Relaxed crystal structures

Ta8CoSi3 (P422), relaxed in r2SCAN:
{"group": "P422", "cell": {"a": 6.185, "c": 4.988}, "sites": [["Ta", "8p", 0.1559, 0.6653, 0.2465], ["Co", "1a", 0, 0, 0], ["Si", "1b", 0, 0, 0.5], ["Si", "1c", 0.5, 0.5, 0], ["Si", "1d", 0.5, 0.5, 0.5]]}

Ta8CoSi3 (P422), relaxed in PBEsol:
{"group": "P422", "cell": {"a": 6.155, "c": 4.966}, "sites": [["Ta", "8p", 0.1554, 0.665, 0.2461], ["Co", "1a", 0, 0, 0], ["Si", "1b", 0, 0, 0.5], ["Si", "1c", 0.5, 0.5, 0], ["Si", "1d", 0.5, 0.5, 0.5]]}

Ta8CoSi3 (P4/mcc), relaxed in r2SCAN:
{"group": "P4/mcc", "cell": {"a": 8.725, "c": 5.008}, "sites": [["Ta", "8m", 0.2425, 0.9132, 0], ["Ta", "8m", 0.7494, 0.41, 0], ["Co", "2a", 0, 0, 0.25], ["Si", "2c", 0.5, 0.5, 0.25], ["Si", "4f", 0, 0.5, 0.25]]}

Ta5CoSi2 (I4/mcm), relaxed in r2SCAN:
{"group": "I4/mcm", "cell": {"a": 6.538, "c": 11.837}, "sites": [["Ta", "4c", 0, 0, 0], ["Ta", "16l", 0.1673, 0.6673, 0.1506], ["Co", "4a", 0, 0, 0.25], ["Si", "8h", 0.3709, 0.8709, 0]]}

Ta4Co5Si3 (Amm2), relaxed in r2SCAN:
{"group": "Amm2", "cell": {"a": 7.623, "b": 4.802, "c": 8.273}, "sites": [["Ta", "4c", 0.1824, 0, 0.333], ["Ta", "4c", 0.3064, 0, 0.6655], ["Si", "4c", 0.245, 0, -0.0055], ["Co", "2a", 0, 0, 0.8319], ["Co", "4d", 0, 0.2474, 0.5866], ["Si", "2b", 0.5, 0, 0.1836], ["Co", "4e", 0.5, 0.2502, 0.4235]]}

Hf8CoSi3 (P422), relaxed in r2SCAN:
{"group": "P422", "cell": {"a": 6.506, "c": 5.229}, "sites": [["Hf", "8p", 0.1564, 0.6618, 0.2514], ["Co", "1a", 0, 0, 0], ["Si", "1b", 0, 0, 0.5], ["Si", "1c", 0.5, 0.5, 0], ["Si", "1d", 0.5, 0.5, 0.5]]}

V5CoSi2 (P-4m2), relaxed in r2SCAN:
{"group": "P-4m2", "cell": {"a": 4.603, "c": 4.631}, "sites": [["Co", "1a", 0, 0, 0], ["V", "1d", 0, 0, 0.5], ["V", "4k", 0.2498, 0.5, 0.2536], ["Si", "2g", 0, 0.5, 0.7514]]}

Nb8CoSi3 (P4/mcc), relaxed in r2SCAN:
{"group": "P4/mcc", "cell": {"a": 8.743, "c": 5.054}, "sites": [["Nb", "8m", 0.2436, 0.9129, 0], ["Nb", "8m", 0.7497, 0.4092, 0], ["Co", "2a", 0, 0, 0.25], ["Si", "2c", 0.5, 0.5, 0.25], ["Si", "4f", 0, 0.5, 0.25]]}

Ta8CoSi3 (Cmme), relaxed in r2SCAN:
{"group": "Cmme", "cell": {"a": 5.014, "b": 8.708, "c": 17.443}, "sites": [["Co", "4a", 0.25, 0, 0], ["Si", "8l", 0.25, 0, 0.2478], ["Si", "4b", 0.25, 0, 0.5], ["Ta", "4g", 0, 0.25, 0.0427], ["Ta", "8m", 0, 0.912, 0.1205], ["Ta", "4g", 0, 0.25, 0.205], ["Ta", "4g", 0, 0.25, 0.7054], ["Ta", "8m", 0, 0.4136, 0.3744], ["Ta", "4g", 0, 0.25, 0.5433]]}

Ta8CoSi3 (P4/nnc), relaxed in r2SCAN:
{"group": "P4/nnc", "origin": 1, "cell": {"a": 8.748, "c": 4.985}, "sites": [["Ta", "16k", 0.245, 0.9108, 0.2477], ["Co", "2a", 0, 0, 0], ["Si", "2b", 0, 0, 0.5], ["Si", "4c", 0.5, 0, 0]]}

Ta8CoSi3 (P4/nnc), relaxed in r2SCAN:
{"group": "P4/nnc", "origin": 1, "cell": {"a": 6.183, "c": 9.954}, "sites": [["Ta", "16k", 0.159, 0.6622, 0.1237], ["Co", "2a", 0, 0, 0], ["Si", "2b", 0, 0, 0.5], ["Si", "4e", 0, 0, 0.2432]]}
